Relaxed structures from a DFT study of one Ne atom in amorphous AlN

They can include metastable forms, forms that only their symmetry keeps from distorting, and reference structures, such as a clean host or a free molecule. Many lattices were held, and may come from another functional. Learned potentials proposed many of the starting structures, and made any amorphous part.

A cell of the film with one added Ne (54 Al, 54 N and 1 Ne atoms), relaxed in r2SCAN+rVV10:
109
Lattice="10.9752 -0.1282 -0.0879 -0.1298 10.3361 -0.1407 -0.0897 -0.1391 10.4446" pbc="T T T"
Al 2.876 6.727 0.049
N 5.585 2.518 0.187
N 6.024 5.386 0.203
N 10.496 3.851 0.263
N 10.842 8.035 0.333
Al 0.698 2.555 0.644
Al 7.061 6.813 0.564
N 3.779 8.316 0.709
Al 3.796 2.552 0.863
Al 10.777 9.928 0.902
Al 2.574 9.757 1.136
N 6.389 0.22 1.231
N 1.769 5.921 1.232
N 8.725 6.104 1.242
Al 7.564 9.306 1.2
N 8.436 2.71 1.577
Al 6.728 2.04 1.723
Al 9.386 4.435 1.679
N 3.505 0.994 1.836
Al 0.633 7.185 1.779
Al 5.402 4.912 1.93
N 6.676 7.826 2.084
N 9.123 10.03 2.115
N 3.934 3.726 2.261
Al 4.793 7.894 2.253
N 1.16 9.9 2.394
Al 5.077 0.342 2.572
N 0.501 2.337 2.611
Al 2.822 5.229 2.644
Al 9.466 1.593 2.711
Al 7.808 6.538 2.841
N 4.397 6.227 2.873
Al 2.001 1.224 3.028
N 6.914 4.947 3.305
N 5.894 1.787 3.427
N 9.917 4.631 3.48
N 0.524 7.372 3.544
N 4.537 9.26 3.488
Al 8.814 9.207 3.781
Al 4.361 2.753 3.861
Al 0.5 3.753 3.935
Al 0.636 9.144 3.943
N 8.684 7.352 4.208
N 1.929 4.931 4.285
Al 5.465 5.627 4.329
Al 10.191 6.31 4.285
N 8.682 2.133 4.42
Al 8.338 4.028 4.366
N 2.929 1.436 4.681
Al 5.846 8.845 4.78
N 7.391 9.854 4.831
Al 7.008 1.339 4.863
Al 3.374 9.881 4.873
N 10.256 9.884 4.993
N 4.789 4.102 5.089
Al 1.66 6.929 5.13
N 1.877 8.882 5.296
N 5.944 7.043 5.383
Al 9.991 1.518 5.62
N 0.321 3.026 5.716
Al 3.146 4.658 5.684
Al 7.729 6.736 5.736
N 8.487 4.902 6.08
N -0.002 6.498 6.102
N 4.629 9.353 6.152
Al 1.985 2.116 6.269
N 3.117 6.419 6.312
Al 8.649 9.573 6.258
Al 0.742 9.624 6.51
N 6.195 1.785 6.594
Al -0.075 4.708 6.59
Al 4.619 7.523 6.633
Al 5.189 3.381 6.758
N 3.233 3.273 7.092
N 8.189 7.959 7.059
N 9.225 0.849 7.214
Al 9.889 7.195 7.395
Al 5.3 0.273 7.461
N 1.321 0.87 7.556
Al 7.625 1.501 7.863
Al 8.009 4.611 7.852
Al 2.315 6.183 7.944
N 10.724 8.813 7.859
N 6.065 4.54 7.99
Ne 10.528 2.73 8.179
N 1.018 4.813 8.154
N 5.27 7.597 8.432
Al 10.577 0.341 8.483
Al 7.006 8.491 8.48
N 6.792 0.011 8.618
N 9.433 5.886 8.738
Al 2.542 3.794 8.765
N 2.269 7.661 8.944
N 4.131 0.143 9.01
N 7.987 3.001 8.953
Al 5.137 5.793 8.976
Al 2.388 0.839 9.15
N 3.424 5.326 9.258
Al 3.864 8.618 9.273
Al 0.813 8.565 9.402
Al -0.125 5.034 9.547
Al 6.356 3.667 9.676
Al 5.67 0.589 10.028
N 2.257 2.514 10.087
N 7.763 8.085 10.096
N 10.265 0.958 10.245
N 1.391 10.074 10.186
Al 9.085 2.403 10.316
Al 9.25 7.013 10.261

A cell of the film with one added Ne (54 Al, 54 N and 1 Ne atoms), relaxed in r2SCAN+rVV10:
109
Lattice="10.9752 -0.1282 -0.0879 -0.1298 10.3361 -0.1407 -0.0897 -0.1391 10.4446" pbc="T T T"
Al 2.838 6.725 0.072
N 5.604 2.514 0.18
N 6.051 5.379 0.19
N 10.501 3.843 0.26
N 10.837 8.04 0.333
Al 0.714 2.561 0.642
Al 7.084 6.808 0.551
N 3.791 8.314 0.706
Al 3.814 2.538 0.863
Al 10.792 9.924 0.909
Al 2.575 9.76 1.133
N 6.408 0.216 1.225
N 8.772 6.11 1.241
Al 7.59 9.307 1.192
N 1.758 5.933 1.287
N 8.452 2.702 1.563
Al 6.748 2.033 1.716
Al 9.387 4.419 1.68
N 3.523 0.985 1.84
Al 0.488 7.093 1.793
Al 5.44 4.88 1.912
N 6.723 7.825 2.067
N 9.132 10.031 2.128
Al 4.865 7.896 2.231
N 3.953 3.71 2.258
N 1.159 9.929 2.4
Al 5.101 0.344 2.573
N 0.516 2.361 2.61
Al 2.86 5.215 2.634
Al 9.481 1.595 2.712
N 4.474 6.199 2.821
Al 7.825 6.531 2.837
Al 2.011 1.237 3.028
Ne 2.697 7.809 3.105
N 6.943 4.929 3.292
N 5.913 1.795 3.421
N 9.915 4.632 3.482
N 4.61 9.272 3.498
N 0.38 7.403 3.554
Al 8.804 9.205 3.801
Al 4.376 2.75 3.861
Al 0.514 3.78 3.927
Al 0.592 9.166 3.938
N 8.634 7.351 4.235
N 1.938 4.97 4.273
Al 5.486 5.62 4.305
Al 10.131 6.302 4.331
N 8.688 2.135 4.418
Al 8.337 4.018 4.356
N 2.942 1.444 4.683
Al 5.861 8.851 4.812
Al 7.015 1.342 4.864
Al 3.383 9.888 4.873
N 7.401 9.867 4.87
N 10.248 9.911 5.011
N 4.789 4.111 5.081
Al 1.598 6.927 5.158
N 1.857 8.892 5.285
N 5.919 7.033 5.392
Al 9.996 1.543 5.626
N 0.33 3.032 5.706
Al 3.147 4.676 5.678
Al 7.701 6.745 5.752
N 8.485 4.896 6.069
N -0.023 6.471 6.133
N 4.618 9.35 6.165
Al 1.99 2.133 6.269
N 3.077 6.422 6.331
Al 8.675 9.604 6.293
Al 10.845 4.535 6.514
Al 0.739 9.649 6.506
N 6.195 1.793 6.593
Al 4.591 7.515 6.639
Al 5.183 3.385 6.752
N 3.237 3.286 7.088
N 8.182 7.974 7.062
N 9.252 0.914 7.233
Al 9.879 7.213 7.393
Al 5.303 0.275 7.461
N 1.332 0.895 7.561
Al 7.996 4.615 7.835
Al 7.63 1.52 7.857
N 10.712 8.843 7.851
N 6.056 4.537 7.986
Al 2.272 6.151 7.958
N 0.974 4.716 8.15
N 5.259 7.587 8.433
Al 10.607 0.414 8.476
Al 6.996 8.49 8.476
N 6.804 0.018 8.608
N 9.404 5.89 8.717
Al 2.532 3.766 8.769
N 8.014 3.018 8.938
N 4.139 0.132 9.012
Al 5.115 5.783 8.983
N 2.239 7.638 8.954
Al 2.403 0.834 9.155
N 3.394 5.312 9.273
Al 3.851 8.602 9.277
Al 10.763 4.828 9.388
Al 0.797 8.571 9.399
Al 6.37 3.666 9.666
Al 5.68 0.58 10.025
N 2.276 2.499 10.097
N 7.77 8.086 10.083
N 10.287 0.971 10.244
Al 9.259 7.023 10.236
N 1.4 10.069 10.18
Al 9.106 2.402 10.295

A cell of the film with one added Ne (54 Al, 54 N and 1 Ne atoms), relaxed in r2SCAN+rVV10:
109
Lattice="10.9752 -0.1282 -0.0879 -0.1298 10.3361 -0.1407 -0.0897 -0.1391 10.4446" pbc="T T T"
Al 2.738 6.723 0.021
N 6.278 5.341 0.134
N 5.552 2.52 0.15
N 10.466 3.813 0.277
N 10.8 8.125 0.309
Al 0.693 2.55 0.624
Al 7.162 6.769 0.67
N 3.707 8.286 0.66
Al 3.73 2.447 0.801
Al 10.763 9.949 0.888
N 1.443 5.891 1.046
Al 4.73 4.967 1.116
Al 2.536 9.728 1.115
N 6.386 0.228 1.22
Al 7.56 9.312 1.216
N 8.988 6.225 1.36
N 8.422 2.729 1.581
Al 6.702 2.082 1.707
Al 9.414 4.418 1.726
N 3.502 0.945 1.823
Al 0.205 7.052 1.758
N 3.724 3.688 2.139
N 6.723 7.804 2.143
N 9.113 10.053 2.119
Al 4.792 7.883 2.179
N 1.135 9.948 2.361
Al 2.647 5.212 2.548
Al 5.078 0.339 2.56
N 0.505 2.357 2.617
N 4.341 6.153 2.587
Al 9.468 1.612 2.716
Al 7.955 6.61 2.946
Al 1.995 1.237 3.013
N 5.873 1.812 3.406
N 4.538 9.234 3.447
N 10.058 4.667 3.502
N 0.554 7.37 3.503
N 7.258 5.124 3.706
Al 4.309 2.785 3.773
Al 8.854 9.275 3.809
Al 0.648 9.155 3.89
Al 0.557 3.742 3.972
Al 5.501 5.556 4.081
N 1.934 4.99 4.245
N 8.836 7.441 4.306
N 8.72 2.134 4.435
Al 10.301 6.319 4.404
Al 8.587 4.062 4.453
N 2.926 1.46 4.668
Al 5.841 8.814 4.748
Al 6.999 1.321 4.843
N 7.39 9.848 4.839
Al 3.386 9.896 4.846
N 4.724 4.112 4.997
Al 1.778 6.958 4.966
N 10.29 9.923 4.985
N 1.886 8.896 5.247
N 5.875 6.998 5.276
Al 10.025 1.514 5.638
Al 7.68 6.675 5.622
Ne 6.978 3.661 5.654
Al 3.146 4.698 5.655
N 0.352 3.036 5.755
N 4.619 9.316 6.121
N 8.906 4.889 6.245
N 0.23 6.508 6.242
Al 1.998 2.149 6.289
N 3.091 6.431 6.291
Al 8.65 9.538 6.291
Al 0.723 9.641 6.452
N 6.116 1.714 6.607
Al 10.813 4.507 6.639
Al 4.609 7.475 6.587
Al 5.11 3.354 6.733
N 8.126 7.888 7.043
N 3.227 3.351 7.12
N 9.232 0.86 7.217
Al 5.289 0.214 7.446
Al 9.834 7.165 7.395
N 1.322 0.871 7.521
Al 1.735 6.401 7.536
Al 7.606 1.468 7.845
N 10.694 8.818 7.808
N 6.082 4.524 7.936
Al 8.165 4.638 7.958
N 1.034 4.796 8.259
N 5.217 7.558 8.401
Al 10.598 0.392 8.462
Al 6.958 8.439 8.481
N 6.79 -0.033 8.61
Al 2.591 3.894 8.837
N 9.533 5.901 8.823
N 8.023 2.966 8.92
N 2.192 7.521 8.885
N 4.12 0.099 8.982
Al 5.19 5.779 8.985
Al 2.389 0.834 9.098
Al 3.791 8.564 9.225
Al 0.782 8.563 9.371
Al 6.398 3.613 9.604
Al 0.068 5.109 9.801
N 3.654 5.134 9.848
Al 5.654 0.558 10.009
N 2.229 2.485 10.031
N 7.708 8.059 10.117
N 1.424 10.048 10.117
N 10.274 0.955 10.237
Al 9.252 7.1 10.199
Al 9.099 2.402 10.305

A cell of the film with one added Ne (54 Al, 54 N and 1 Ne atoms), relaxed in r2SCAN+rVV10:
109
Lattice="10.9752 -0.1282 -0.0879 -0.1298 10.3361 -0.1407 -0.0897 -0.1391 10.4446" pbc="T T T"
Al 9.207 2.531 -0.088
Al 9.322 7.169 -0.149
Al 2.748 6.716 0.005
N 6.209 5.369 0.103
N 5.568 2.494 0.17
N 10.498 3.808 0.321
N 10.779 8.106 0.358
Al 0.718 2.539 0.649
Al 7.116 6.749 0.708
N 3.706 8.27 0.679
Al 3.743 2.428 0.811
Al 10.745 9.945 0.923
Al 4.66 4.985 1.076
N 1.509 5.892 1.092
Al 2.539 9.716 1.134
N 6.373 0.175 1.22
Al 7.559 9.277 1.248
N 8.833 6.121 1.399
N 8.451 2.692 1.621
Al 6.742 1.985 1.697
N 3.492 0.935 1.835
Al 9.461 4.394 1.782
Al 0.417 7.151 1.792
N 3.704 3.679 2.135
N 9.107 10.055 2.145
N 6.707 7.786 2.194
Al 4.782 7.873 2.218
Ne 6.445 4.127 2.302
N 1.134 9.916 2.387
Al 5.065 0.325 2.57
N 0.507 2.343 2.645
Al 2.67 5.195 2.596
N 4.367 6.132 2.623
Al 9.486 1.609 2.76
Al 1.995 1.227 3.029
Al 7.962 6.612 3.012
N 5.882 1.781 3.405
N 4.501 9.238 3.462
N 10.024 4.641 3.582
N 0.577 7.361 3.555
Al 4.321 2.775 3.774
Al 8.853 9.309 3.846
Al 0.64 9.154 3.94
Al 0.56 3.73 4.011
N 7.315 5.311 4.177
Al 5.476 5.638 4.2
N 1.953 4.971 4.284
N 8.865 7.496 4.328
Al 10.294 6.316 4.425
N 8.732 2.127 4.472
N 2.941 1.462 4.669
Al 8.582 4.031 4.659
Al 5.804 8.898 4.778
Al 7.023 1.37 4.865
Al 3.358 9.919 4.856
N 7.387 9.876 4.88
N 4.776 4.115 4.991
Al 1.775 6.938 5.01
N 10.303 9.939 5.01
N 5.775 7.121 5.309
N 1.885 8.886 5.287
Al 7.574 6.728 5.567
Al 10.046 1.511 5.679
Al 3.177 4.678 5.69
N 0.41 2.989 5.767
N 4.586 9.418 6.144
Al 2.043 2.129 6.304
N 3.086 6.422 6.327
N 0.199 6.462 6.276
Al 8.644 9.528 6.334
N 8.984 4.589 6.394
Al 0.72 9.635 6.488
N 6.228 1.806 6.598
Al 4.544 7.566 6.616
Al 5.249 3.417 6.691
Al 10.841 4.416 6.678
N 3.3 3.334 7.121
N 8.106 7.849 7.053
N 9.261 0.852 7.255
Al 9.813 7.139 7.437
Al 5.31 0.296 7.451
N 1.344 0.857 7.548
Al 1.716 6.372 7.562
N 10.674 8.807 7.832
Al 7.655 1.496 7.869
N 6.14 4.55 7.933
Al 8.175 4.574 8.007
N 1.052 4.753 8.28
N 5.193 7.588 8.411
Al 10.615 0.386 8.493
Al 6.952 8.431 8.504
N 6.804 -0.021 8.596
Al 2.617 3.862 8.828
N 9.544 5.891 8.878
N 2.172 7.518 8.895
N 4.131 0.112 9
N 8.011 2.947 9.009
Al 5.19 5.795 8.956
Al 2.397 0.819 9.121
Al 3.779 8.582 9.248
Al 0.754 8.543 9.394
Al 6.381 3.617 9.626
Al 0.06 5.084 9.798
N 3.64 5.134 9.809
Al 5.668 0.545 10.009
N 2.243 2.469 10.042
N 7.703 8.031 10.15
N 1.426 10.02 10.134
N 10.296 0.949 10.267

A cell of the film (54 Al and 54 N atoms), relaxed in r2SCAN+rVV10:
108
Lattice="10.9752 -0.1282 -0.0879 -0.1298 10.3361 -0.1407 -0.0897 -0.1391 10.4446" pbc="T T T"
Al 9.194 2.543 -0.11
Al 2.743 6.723 0.024
N 5.554 2.522 0.161
N 6.27 5.346 0.151
N 10.476 3.814 0.305
N 10.791 8.123 0.324
Al 0.702 2.55 0.641
Al 7.156 6.77 0.687
N 3.707 8.289 0.667
Al 3.734 2.447 0.811
Al 10.753 9.948 0.908
Al 4.722 4.973 1.124
N 1.459 5.893 1.065
Al 2.535 9.73 1.125
N 6.386 0.224 1.22
Al 7.559 9.308 1.231
N 8.96 6.204 1.381
N 8.422 2.732 1.607
Al 6.706 2.075 1.711
N 3.498 0.947 1.832
Al 9.428 4.41 1.762
Al 0.239 7.065 1.769
N 3.729 3.69 2.15
N 9.109 10.054 2.135
N 6.72 7.799 2.163
Al 4.788 7.888 2.193
N 1.134 9.944 2.374
Al 5.077 0.343 2.564
N 0.503 2.358 2.636
Al 2.649 5.209 2.564
N 4.34 6.156 2.602
Al 9.468 1.614 2.738
Al 1.996 1.24 3.026
Al 7.951 6.598 2.972
N 5.878 1.814 3.406
N 0.548 7.361 3.521
N 4.532 9.242 3.454
N 10.02 4.646 3.556
Al 4.326 2.793 3.781
Al 8.846 9.278 3.829
N 7.25 5.164 3.858
Al 0.643 9.15 3.905
Al 0.547 3.741 3.999
Al 5.483 5.59 4.114
N 1.946 4.979 4.265
N 8.827 7.445 4.323
Al 10.284 6.311 4.412
N 8.724 2.126 4.457
Al 8.527 4.025 4.545
N 2.936 1.468 4.675
Al 5.836 8.847 4.762
Al 7.015 1.367 4.854
Al 3.378 9.908 4.851
N 7.388 9.871 4.857
N 4.771 4.124 5.002
Al 1.77 6.943 4.978
N 10.293 9.922 4.994
N 5.835 7.041 5.29
N 1.886 8.889 5.258
Al 7.631 6.641 5.604
Al 10.038 1.507 5.657
Al 3.173 4.692 5.679
N 0.367 3.022 5.772
N 4.617 9.371 6.131
Al 2.025 2.155 6.304
N 8.852 4.766 6.279
N 3.082 6.434 6.305
N 0.19 6.478 6.258
Al 8.639 9.537 6.309
Al 0.725 9.643 6.463
N 6.215 1.805 6.586
Al 4.583 7.517 6.599
Al 5.23 3.42 6.696
Al 10.789 4.473 6.658
N 8.113 7.871 7.044
N 3.286 3.352 7.124
N 9.257 0.855 7.237
Al 5.309 0.279 7.436
Al 9.821 7.173 7.414
N 1.338 0.87 7.531
Al 1.719 6.386 7.547
N 10.694 8.817 7.819
Al 7.648 1.495 7.851
N 6.122 4.558 7.95
Al 8.138 4.611 7.968
N 1.038 4.773 8.266
N 5.206 7.577 8.409
Al 10.615 0.391 8.481
Al 6.953 8.446 8.483
N 6.8 -0.01 8.593
Al 2.612 3.888 8.835
N 9.534 5.895 8.831
N 2.186 7.515 8.891
N 4.133 0.119 8.982
N 8.023 2.965 8.962
Al 5.195 5.796 8.993
Al 2.4 0.838 9.106
Al 3.784 8.582 9.233
Al 0.778 8.557 9.383
Al 6.399 3.62 9.626
Al 0.063 5.096 9.8
N 3.66 5.137 9.85
Al 5.666 0.565 10.007
N 2.235 2.487 10.041
N 7.705 8.056 10.126
N 1.433 10.041 10.118
Al 9.246 7.082 10.219
N 10.282 0.956 10.258

A cell of the film with one added Ne (54 Al, 54 N and 1 Ne atoms), relaxed in r2SCAN+rVV10:
109
Lattice="10.7429 0.1716 0.0752 0.1705 10.4716 0.0191 0.0749 0.0191 10.5014" pbc="T T T"
Al 5.039 0.644 0.094
N 8.471 3.468 0.124
Al 10.52 6.791 0.23
Al 6.936 7.582 0.311
Al 3.67 3.269 0.719
N 5.363 6.711 0.66
N 2.531 7.696 0.712
Al 7.853 0.339 0.839
N 8.449 6.452 0.811
N 10.523 8.603 0.937
Al 4.265 8.186 0.984
Al 2.534 5.946 1.22
N 0.663 5.652 1.409
N 7.483 9.088 1.376
N 5.339 3.694 1.451
N 10.555 2.634 1.704
N 2.194 10.473 1.741
Al 1.449 8.701 1.831
N 5.111 0.664 1.932
Al 8.999 8.144 1.863
Al 8.73 3.004 1.979
N 2.399 3.089 2.104
Al 0.748 3.975 2.057
Al 5.25 5.433 2.084
N 7.704 1.522 2.187
Al 1.294 1.575 2.39
Al 5.928 2.254 2.353
N 4.476 8.69 2.733
N 3.529 5.722 2.809
Al 8.228 5.804 2.765
Al 6.178 9.566 2.758
Al 3.802 10.443 2.845
Ne 10.048 10.471 2.765
Al 0.389 6.346 3.149
N 9.345 7.153 3.381
N 8.645 4.136 3.478
N 6.493 5.853 3.456
N 1.564 7.812 3.53
Al 2.777 4.199 3.599
Al 3.491 7.349 3.752
N 0.79 4.611 3.871
Al 7.553 1.161 4.05
N 0.863 1.572 4.201
N 6.215 2.474 4.195
N 7.036 9.939 4.32
Al 6.809 4.19 4.363
N 3.751 0.51 4.641
Al 10.166 3.327 4.6
N 8.976 1.819 4.995
N 3.407 3.207 4.996
Al 10.414 0.664 5.114
Al 9.153 7.691 5.149
Al 2.389 1.649 5.206
Al 6.031 6.604 5.167
Al 4.837 2.045 5.25
N 4.548 7.743 5.321
Al 0.986 8.172 5.298
N 10.119 9.336 5.283
Al 0.876 5.224 5.671
N 2.588 5.878 5.772
Al 4.025 9.529 5.792
N 5.833 4.869 5.971
Al 6.835 9.284 5.991
N 10.624 6.929 6.12
N 7.488 7.486 6.109
Al 3.726 4.517 6.242
N 10.705 3.88 6.397
N 2.287 8.913 6.435
Al 3.3 7.257 6.684
Al 8.813 1.651 6.791
Al 9.689 9.735 7.025
N 10.508 0.805 7.065
N 2.371 1.399 7.097
N 5.318 9.757 7.14
N 5.301 2.296 7.203
N 7.929 10.489 7.173
Al 1.226 2.837 7.432
Al 6.398 3.875 7.471
Al 1.616 10.345 7.506
Al 6.093 0.75 7.75
N 8.128 2.988 7.829
N 2.826 3.934 7.781
Al 9.662 4.16 7.925
Al 7.351 6.648 7.87
Al 10.297 7.041 7.972
Al 3.647 2.298 8.167
N 8.967 5.802 8.416
N 3.879 7.236 8.475
N 9.679 8.764 8.573
Al 5.083 8.674 8.658
N 6.369 5.202 8.835
Al 7.967 9.557 8.857
N 0.393 3.399 9.027
N 6.867 8.099 9.016
Al 1.859 4.774 9.121
N 0.943 6.498 9.085
N 1.644 9.708 9.271
Al 2.289 7.842 9.392
Al 7.987 2.145 9.489
N 6.739 0.721 9.644
Al 4.743 5.848 9.601
Al 10.606 9.763 9.909
N 3.675 1.76 9.993
Al 7.997 5.121 9.97
N 9.365 0.847 10.123
N 4.479 9.542 10.187
Al 2.699 0.099 10.369
Al 10.282 2.602 10.409
N 3.256 4.901 10.353

A cell of the film with one added Ne (54 Al, 54 N and 1 Ne atoms), relaxed in r2SCAN+rVV10:
109
Lattice="10.7429 0.1716 0.0752 0.1705 10.4716 0.0191 0.0749 0.0191 10.5014" pbc="T T T"
N 8.516 3.509 0.145
Al 6.943 4.607 0.117
Al 7.013 7.577 0.465
Ne 10.118 8.099 0.468
Al 3.686 3.331 0.627
N 5.291 6.778 0.647
N 2.303 7.863 0.757
N 7.991 6.027 0.914
Al 4.143 8.223 0.967
Al 2.305 6.049 1.096
N 0.346 5.587 1.233
Al 8.723 0.181 1.287
N 5.56 3.806 1.254
N 7.671 9.06 1.479
N 2.145 0.099 1.689
N 10.595 2.657 1.711
N 5.172 0.711 1.871
Al 8.796 3.029 2.043
Al 0.77 4.002 2.024
Al 1.315 8.983 2.046
N 2.456 3.154 2.052
Al 5.17 5.559 2.096
N 7.805 1.519 2.165
Al 6.051 2.258 2.246
Al 1.365 1.621 2.34
N 10.221 9.961 2.495
Al 6.21 9.583 2.586
N 3.422 5.768 2.691
N 4.487 8.725 2.706
Al 8.113 5.834 2.792
Al 3.872 10.497 2.806
Al 0.241 6.352 3.038
Al 8.776 8.856 3.104
N 8.612 4.143 3.535
N 6.384 5.817 3.514
N 9.235 7.106 3.51
N 1.516 7.771 3.512
Al 2.743 4.28 3.587
Al 3.459 7.347 3.727
N 0.773 4.636 3.821
Al 7.567 1.161 4.016
N 0.872 1.504 4.132
N 6.211 2.438 4.119
Al 10.265 0.372 4.212
N 7.289 9.756 4.153
Al 6.796 4.164 4.379
N 3.812 0.501 4.614
Al 10.22 3.239 4.593
N 9.071 1.677 4.911
N 3.396 3.205 4.917
Al 2.387 1.626 5.136
Al 4.825 2.059 5.199
N 10.078 9.229 5.193
Al 6.008 6.536 5.251
Al 9.167 7.42 5.339
N 4.553 7.701 5.294
Al 0.97 8.11 5.276
Al 0.902 5.199 5.656
N 2.634 5.844 5.689
Al 4.076 9.479 5.734
N 5.824 4.79 5.99
Al 6.913 9.196 5.956
Al 3.761 4.483 6.199
N 10.681 6.875 6.195
N 7.495 7.361 6.23
N 2.311 8.897 6.333
N 10.706 3.833 6.389
Al 8.979 1.642 6.732
Al 3.271 7.229 6.694
Al 9.673 9.739 6.865
N 2.396 1.425 7.014
N 7.959 10.466 7.028
N 5.311 2.263 7.106
N 5.386 9.708 7.065
N 10.509 0.724 7.408
Al 1.257 2.846 7.436
Al 1.737 10.337 7.365
Al 6.41 3.806 7.481
Al 6.154 0.739 7.621
N 2.87 3.91 7.743
N 8.189 2.947 7.815
Al 9.662 4.176 7.957
Al 3.697 2.28 8.108
Al 7.455 6.565 8.139
Al 10.43 7.11 8.071
N 3.926 7.304 8.458
N 9.701 8.834 8.482
N 9.159 5.844 8.633
Al 5.164 8.68 8.654
N 1.213 6.528 8.819
N 6.282 5.083 8.895
Al 7.966 9.561 8.851
N 0.415 3.459 9.048
Al 1.931 4.861 9.017
N 6.925 8.075 9.124
Al 10.667 10.319 9.129
N 1.729 9.793 9.18
N 6.746 0.713 9.423
Al 2.25 7.92 9.373
Al 8.047 2.039 9.514
Al 4.678 5.944 9.561
N 3.769 1.799 9.95
N 9.485 0.928 10.166
N 4.502 9.554 10.165
Al 2.767 0.141 10.335
N 3.234 4.974 10.338
Al 10.336 2.627 10.422
Al 5.241 0.639 10.514
Al 9.636 5.551 10.521

A cell of the film with one added Ne (54 Al, 54 N and 1 Ne atoms), relaxed in r2SCAN+rVV10:
109
Lattice="10.7429 0.1716 0.0752 0.1705 10.4716 0.0191 0.0749 0.0191 10.5014" pbc="T T T"
Al 5.061 0.644 0.108
Al 10.53 6.845 0.257
Al 6.964 7.579 0.314
N 5.375 6.702 0.695
N 2.532 7.714 0.726
Al 7.877 0.338 0.842
Al 3.599 3.25 0.75
N 8.551 6.519 0.758
Al 4.275 8.183 0.998
N 10.545 8.678 0.982
Ne 6.944 4.707 1.083
Al 2.519 5.96 1.224
N 0.659 5.668 1.418
N 7.49 9.091 1.381
N 10.557 2.606 1.687
N 5.089 3.639 1.728
N 2.221 10.482 1.751
N 5.126 0.627 1.946
Al 9.024 8.191 1.886
Al 1.46 8.734 1.856
Al 8.764 2.977 1.955
N 2.328 3.087 2.099
Al 0.711 3.981 2.06
N 7.701 1.529 2.18
Al 5.155 5.451 2.175
Al 1.278 1.562 2.386
Al 5.88 2.213 2.433
N 3.461 5.756 2.845
Al 8.259 5.832 2.806
N 4.48 8.677 2.753
Al 6.188 9.546 2.765
Al 3.814 10.433 2.861
Al 0.412 6.359 3.16
N 8.653 4.135 3.444
N 9.366 7.172 3.391
N 6.501 5.862 3.469
N 1.567 7.839 3.545
Al 2.793 4.162 3.565
Al 3.473 7.368 3.786
N 0.785 4.614 3.872
Al 7.59 1.139 4.045
N 0.883 1.563 4.195
N 6.257 2.441 4.253
N 7.067 9.919 4.315
Al 6.811 4.179 4.363
Al 10.191 3.328 4.593
N 3.773 0.51 4.653
N 9.006 1.821 4.973
N 3.42 3.208 4.995
Al 10.427 0.652 5.081
Al 2.406 1.646 5.205
Al 6.04 6.608 5.178
Al 9.165 7.7 5.155
Al 4.853 2.045 5.285
N 4.559 7.749 5.341
Al 0.997 8.184 5.305
N 10.124 9.34 5.266
Al 0.894 5.233 5.663
N 2.597 5.893 5.792
Al 4.039 9.535 5.81
N 5.837 4.869 5.975
Al 6.849 9.288 5.995
N 10.643 6.941 6.116
N 7.5 7.491 6.111
Al 3.743 4.528 6.234
N 10.745 3.873 6.381
N 2.299 8.921 6.448
Al 3.312 7.265 6.705
Al 8.836 1.648 6.767
N 10.528 0.803 7.046
Al 9.709 9.738 7.021
N 2.399 1.407 7.1
N 5.321 2.303 7.227
N 5.338 9.765 7.15
N 7.95 10.491 7.172
Al 1.276 2.86 7.421
Al 6.421 3.882 7.478
Al 1.63 10.36 7.508
Al 6.116 0.756 7.76
N 8.155 2.988 7.799
N 2.866 3.949 7.788
Al 9.7 4.144 7.892
Al 7.371 6.659 7.861
Al 10.335 7.054 7.967
Al 3.671 2.306 8.184
N 9.009 5.801 8.34
N 3.9 7.242 8.492
N 9.707 8.769 8.575
Al 5.106 8.681 8.668
N 6.419 5.211 8.852
Al 7.995 9.563 8.863
N 0.436 3.404 9.01
N 6.89 8.104 9.019
Al 1.882 4.79 9.123
N 0.958 6.519 9.105
N 1.665 9.723 9.274
Al 2.309 7.858 9.404
Al 8.038 2.133 9.46
N 6.759 0.732 9.647
Al 4.766 5.856 9.616
Al 8.152 5.155 9.892
Al 10.631 9.776 9.914
N 3.688 1.76 10.009
N 9.38 0.837 10.104
N 4.5 9.541 10.198
Al 2.721 0.098 10.38
Al 10.33 2.586 10.381
N 3.269 4.907 10.369
N 8.648 3.479 10.555
